Relaxed surfaces of TeSe3 (P3121)

Miller indices refer to the conventional cell with roughly a = 8.7 Å, c = 5.2 Å. A slab's termination, or an adsorbate's site, needn't be the most stable one. Unless it was free, the lattice is the bulk crystal's, which may come from another functional.

A (10-10) slab (18 Se and 6 Te atoms), relaxed in r2SCAN+rVV10 with the first 11 atoms held:
24
Lattice="5.1936 0 0 0 8.7587 0 0 0 27.7047" pbc="T T F"
Se 0.024 0.322 11.061
Te 3.462 3.13 11.907
Se 3.462 7.622 11.907
Se 1.707 0.322 12.754
Te 1.731 5.004 12.989
Se 0 2.758 14.715
Se 5.169 7.141 14.998
Se 3.438 1.296 15.555
Se 3.487 5.675 15.844
Se 1.755 2.762 16.402
Se 1.731 7.137 16.684
Se 0.044 7.13 7.181
Se 0.044 2.727 7.332
Se 3.485 5.721 7.942
Se 3.516 1.315 8.118
Se 1.766 7.172 8.829
Se 1.769 2.739 9.012
Te 0.002 4.996 10.838
Te 5.176 0.622 18.418
Se 5.19 4.719 18.606
Se 3.432 3.232 19.442
Te 3.461 7.519 19.55
Se 1.656 4.625 20.298
Te 1.696 0.609 20.562

A (10-10) slab (18 Se and 6 Te atoms), relaxed in r2SCAN+rVV10:
24
Lattice="5.1936 0 0 0 8.7587 0 0 0 30.8346" pbc="T T F"
Se 5.11 2.381 7.218
Se 3.403 1.056 8.134
Se 1.682 2.605 8.834
Te 5.186 5.061 10.513
Se 0.058 0.392 10.836
Te 3.468 3.206 11.615
Se 3.475 7.728 11.67
Se 1.745 0.434 12.538
Te 1.717 5.082 12.665
Se 0.016 2.835 14.48
Se 5.161 7.249 14.673
Se 3.457 1.386 15.343
Se 3.468 5.765 15.492
Se 1.764 2.87 16.161
Se 1.715 7.214 16.355
Te 0.014 0.703 18.17
Se 5.179 4.813 18.297
Se 3.45 3.349 19.165
Te 3.457 7.586 19.22
Se 1.673 4.771 19.999
Te 1.739 0.681 20.321
Se 0.049 6.985 22
Se 3.522 5.435 22.701
Se 1.815 6.76 23.616

A (11-20) slab (27 Se and 9 Te atoms), relaxed in r2SCAN+rVV10 with the first 12 atoms held:
36
Lattice="5.1936 0 0 0 15.1705 0 0 0 26.7273" pbc="T T F"
Te 3.462 6.503 11.509
Te 0 8.668 11.509
Se 5.169 0.847 11.812
Se 3.487 14.324 11.812
Se 1.731 0 13.271
Te 1.731 7.585 13.384
Se 3.438 3.091 13.752
Se 0 4.777 13.755
Se 3.462 10.393 13.755
Se 0.024 12.08 13.752
Se 1.755 3.937 15.218
Se 1.707 11.233 15.218
Te 0.022 1.032 7.165
Te 3.44 14.139 7.165
Se 3.472 6.786 7.403
Se 5.184 8.385 7.403
Se 1.731 7.585 8.888
Te 1.731 0 9.063
Se 3.456 2.839 9.377
Se 0.034 4.493 9.354
Se 3.428 10.677 9.354
Se 0.007 12.331 9.377
Se 1.704 3.663 10.844
Se 1.758 11.508 10.844
Te 0.008 1.078 15.873
Te 3.454 14.092 15.873
Se 3.458 6.743 16.171
Se 0.005 8.428 16.171
Se 1.731 7.585 17.579
Te 1.731 0 17.724
Se 3.481 2.953 18.093
Se 0.026 4.643 18.119
Se 3.436 10.527 18.119
Se 5.175 12.218 18.093
Se 1.745 3.799 19.502
Se 1.718 11.372 19.502

A (21-30) slab (36 Se and 12 Te atoms), relaxed in r2SCAN+rVV10 with the first 24 atoms held:
48
Lattice="5.1936 0 0 0 23.1732 0 0 0 27.1092" pbc="T T F"
Te 0 17.497 11.088
Se 0 5.825 11.162
Se 1.707 12.441 11.378
Se 3.438 4.168 11.477
Te 3.462 15.371 11.497
Se 1.731 1.042 11.589
Se 0.024 21.272 12.645
Se 1.755 5.277 12.757
Se 5.169 9.874 12.864
Se 3.462 19.616 12.968
Te 1.731 16.789 13.134
Se 3.487 8.212 13.184
Te 0 2.6 13.955
Se 0 14.101 14.029
Se 1.707 20.718 14.245
Se 3.438 12.444 14.344
Te 3.462 0.474 14.364
Se 1.731 9.319 14.456
Se 0.024 6.375 15.512
Se 1.755 13.553 15.624
Se 5.169 18.15 15.731
Se 3.462 4.719 15.835
Te 1.731 1.891 16.001
Se 3.487 16.488 16.051
Se 0.037 16.575 7.1
Se 3.522 15.001 7.385
Te 0.021 9.173 8.268
Se 0.042 20.748 8.377
Se 3.485 19.16 8.616
Te 3.433 7.154 8.664
Se 1.775 16.04 8.705
Se 0.041 12.987 9.76
Se 1.758 20.215 9.941
Se 0.012 1.587 9.984
Se 3.462 11.367 10.084
Se 3.481 -0.001 10.257
Te 1.729 8.534 10.337
Te 5.191 10.838 16.804
Se 5.171 22.226 16.898
Se 1.679 5.755 17.095
Se 3.43 20.574 17.244
Te 3.467 8.72 17.257
Se 1.729 17.577 17.26
Se 0.02 14.74 18.346
Se 1.711 21.659 18.447
Se 3.473 13.07 18.631
Te 1.701 10.122 18.824
Se 1.739 14.177 19.858

A (02-21) slab (72 Se and 24 Te atoms), relaxed in r2SCAN+rVV10 with the first 40 atoms held:
96
Lattice="8.7587 0 0 0 25.7239 0 0 0 26.5115" pbc="T T F"
Se 7.137 1.14 11.44
Te 0.625 7.629 11.361
Se 2.758 14.002 11.44
Te 5.004 20.491 11.361
Se 4.701 7.47 11.537
Se 0.322 20.332 11.537
Se 2.762 0.993 11.682
Se 7.141 13.855 11.682
Se 2.762 11.59 11.767
Se 7.141 24.452 11.767
Se 4.701 5.113 11.912
Se 0.322 17.975 11.912
Se 7.137 11.443 12.009
Se 2.758 24.305 12.009
Te 0.625 4.954 12.088
Te 5.004 17.816 12.088
Se 5.675 2.062 13.153
Se 1.296 14.924 13.153
Se 3.243 8.389 13.256
Te 7.509 8.389 13.256
Te 3.13 21.251 13.256
Se 7.622 21.251 13.256
Se 1.296 1.853 13.358
Se 5.675 14.715 13.358
Te 0.625 11.823 14.424
Te 5.004 24.685 14.424
Se 7.137 5.334 14.503
Se 2.758 18.196 14.503
Se 4.701 11.665 14.6
Se 0.322 24.527 14.6
Se 2.762 5.187 14.745
Se 7.141 18.049 14.745
Se 7.141 2.922 14.829
Se 2.762 15.784 14.829
Se 4.701 9.307 14.975
Se 0.322 22.169 14.975
Se 2.758 2.775 15.072
Se 7.137 15.637 15.072
Te 0.625 9.148 15.151
Te 5.004 22.01 15.151
Te 6.314 0.599 6.987
Se 4.72 7.274 7.354
Se 0.326 20.153 7.354
Se 7.164 13.256 7.523
Te 4.605 16.264 7.98
Te 0.529 3.241 8.223
Se 2.463 10.111 8.175
Se 6.768 22.948 8.184
Se 4.56 3.683 8.297
Te 8.664 0.582 8.425
Se 2.721 7.735 8.443
Se 0.268 16.298 8.472
Se 7.106 20.571 8.495
Se 4.517 1.29 8.586
Se 7.015 9.808 8.58
Te 4.895 13.575 8.609
Se 2.641 22.699 8.594
Se 2.231 20.392 8.747
Se 6.608 7.496 8.777
Se 0.197 13.981 8.883
Te 7.548 4.187 10.141
Se 1.277 10.795 10.073
Se 5.62 23.66 10.111
Se 3.239 4.309 10.161
Te 3.145 17.044 10.156
Se 7.607 17.154 10.199
Se 5.622 10.666 10.282
Se 1.25 23.534 10.309
Se 5.629 6.105 16.203
Se 1.243 18.973 16.23
Se 3.228 12.485 16.313
Se 1.241 5.979 16.401
Te 7.524 12.596 16.355
Se 5.656 18.844 16.438
Se 7.619 25.33 16.35
Te 3.168 25.453 16.371
Se 4.576 15.658 17.628
Se 2.228 22.143 17.734
Se 6.611 9.248 17.765
Se 0.138 2.625 17.925
Se 7.021 6.94 17.918
Te 0.515 16.065 17.903
Se 2.636 19.831 17.932
Se 2.727 9.068 18.017
Se 4.647 13.341 18.039
Te 4.285 3.333 18.086
Se 7.101 21.904 18.068
Se 0.18 0.233 18.215
Te 4.908 0.674 18.289
Se 2.388 6.691 18.327
Se 6.842 19.528 18.337
Te 0.225 13.375 18.531
Se 2.784 16.383 18.988
Se 4.705 9.486 19.158
Se 0.34 22.365 19.158
Te 1.934 3.316 19.525
